Relaxed crystal structures

Ba2VI6 (P21/c), relaxed in r2SCAN+U+rVV10:
{"group": "P2_1/c", "cell": {"a": 7.48, "b": 8.692, "c": 13.142, "beta": 124.02}, "sites": [["Ba", "4e", 0.2893, 0.1069, 0.7448], ["V", "2a", 0, 0, 0], ["I", "4e", 0.1547, 0.0166, 0.2534], ["I", "4e", 0.2116, 0.7025, 0.0477], ["I", "4e", 0.3703, 0.1708, 0.0479]]}

Ba16SrV7I48 (P-1), relaxed in r2SCAN+U+rVV10:
{"group": "P-1", "cell": {"a": 14.996, "b": 17.535, "c": 13.174, "alpha": 90.01, "beta": 123.99, "gamma": 89.79}, "sites": [["Sr", "1a", 0, 0, 0], ["V", "1d", 0.5, 0, 0], ["V", "1c", 0, 0.5, 0], ["V", "1e", 0.5, 0.5, 0], ["V", "2i", 0.0016, 0.2521, 0.5003], ["V", "2i", 0.5016, 0.2514, 0.5003], ["Ba", "2i", 0.1484, 0.0555, 0.7425], ["Ba", "2i", 0.6382, 0.0553, 0.7412], ["Ba", "2i", 0.1457, 0.5532, 0.7456], ["Ba", "2i", 0.6439, 0.5527, 0.7453], ["Ba", "2i", 0.3554, 0.3063, 0.7568], ["Ba", "2i", 0.8569, 0.3078, 0.7508], ["Ba", "2i", 0.3521, 0.8032, 0.756], ["Ba", "2i", 0.8544, 0.7999, 0.753], ["I", "2i", 0.0796, 0.0152, 0.2781], ["I", "2i", 0.581, 0.0096, 0.2545], ["I", "2i", 0.0759, 0.506, 0.2529], ["I", "2i", 0.5783, 0.5076, 0.2534], ["I", "2i", 0.4309, 0.2625, 0.2499], ["I", "2i", 0.9236, 0.2608, 0.2475], ["I", "2i", 0.4282, 0.7581, 0.2494], ["I", "2i", 0.9212, 0.7582, 0.2468], ["I", "2i", 0.1075, 0.3526, 0.0475], ["I", "2i", 0.6063, 0.3522, 0.0474], ["I", "2i", 0.1145, 0.8367, 0.0531], ["I", "2i", 0.6009, 0.8501, 0.0487], ["I", "2i", 0.3957, 0.1031, 0.4502], ["I", "2i", 0.8977, 0.1042, 0.4491], ["I", "2i", 0.3938, 0.6005, 0.4506], ["I", "2i", 0.8945, 0.6001, 0.4517], ["I", "2i", 0.2063, 0.0946, 0.0613], ["I", "2i", 0.6862, 0.0826, 0.0466], ["I", "2i", 0.1846, 0.5852, 0.0494], ["I", "2i", 0.6843, 0.5842, 0.0466], ["I", "2i", 0.316, 0.3369, 0.4507], ["I", "2i", 0.815, 0.3356, 0.4509], ["I", "2i", 0.3123, 0.8338, 0.4492], ["I", "2i", 0.8109, 0.8303, 0.4493]]}

RbBa16V7I48 (P-1), relaxed in r2SCAN+U+rVV10:
{"group": "P-1", "cell": {"a": 14.998, "b": 17.627, "c": 13.138, "alpha": 89.92, "beta": 123.97, "gamma": 89.9}, "sites": [["Rb", "1a", 0, 0, 0], ["V", "1d", 0.5, 0, 0], ["V", "1c", 0, 0.5, 0], ["V", "1e", 0.5, 0.5, 0], ["V", "2i", 0.002, 0.2532, 0.5001], ["V", "2i", 0.5015, 0.2509, 0.4994], ["Ba", "2i", 0.1402, 0.0567, 0.7451], ["Ba", "2i", 0.6504, 0.0534, 0.7468], ["Ba", "2i", 0.1454, 0.5525, 0.746], ["Ba", "2i", 0.6457, 0.5526, 0.7457], ["Ba", "2i", 0.3562, 0.3068, 0.7561], ["Ba", "2i", 0.8576, 0.3086, 0.7519], ["Ba", "2i", 0.3519, 0.8042, 0.758], ["Ba", "2i", 0.8583, 0.8052, 0.7584], ["I", "2i", 0.0945, 0.0131, 0.2974], ["I", "2i", 0.574, 0.0115, 0.2524], ["I", "2i", 0.0779, 0.5052, 0.2539], ["I", "2i", 0.5776, 0.5073, 0.254], ["I", "2i", 0.4352, 0.2653, 0.2523], ["I", "2i", 0.9257, 0.2633, 0.2491], ["I", "2i", 0.43, 0.76, 0.2525], ["I", "2i", 0.9218, 0.7557, 0.2479], ["I", "2i", 0.1075, 0.3541, 0.0472], ["I", "2i", 0.6064, 0.3533, 0.0469], ["I", "2i", 0.1174, 0.828, 0.052], ["I", "2i", 0.5982, 0.8505, 0.0529], ["I", "2i", 0.3997, 0.1054, 0.4524], ["I", "2i", 0.898, 0.1069, 0.4451], ["I", "2i", 0.3955, 0.6015, 0.4498], ["I", "2i", 0.8942, 0.6, 0.4519], ["I", "2i", 0.2161, 0.1017, 0.0634], ["I", "2i", 0.6881, 0.0806, 0.0488], ["I", "2i", 0.1843, 0.5841, 0.0483], ["I", "2i", 0.6836, 0.5842, 0.0467], ["I", "2i", 0.3144, 0.3335, 0.4474], ["I", "2i", 0.8147, 0.3359, 0.4493], ["I", "2i", 0.3125, 0.831, 0.4507], ["I", "2i", 0.811, 0.8293, 0.4457]]}
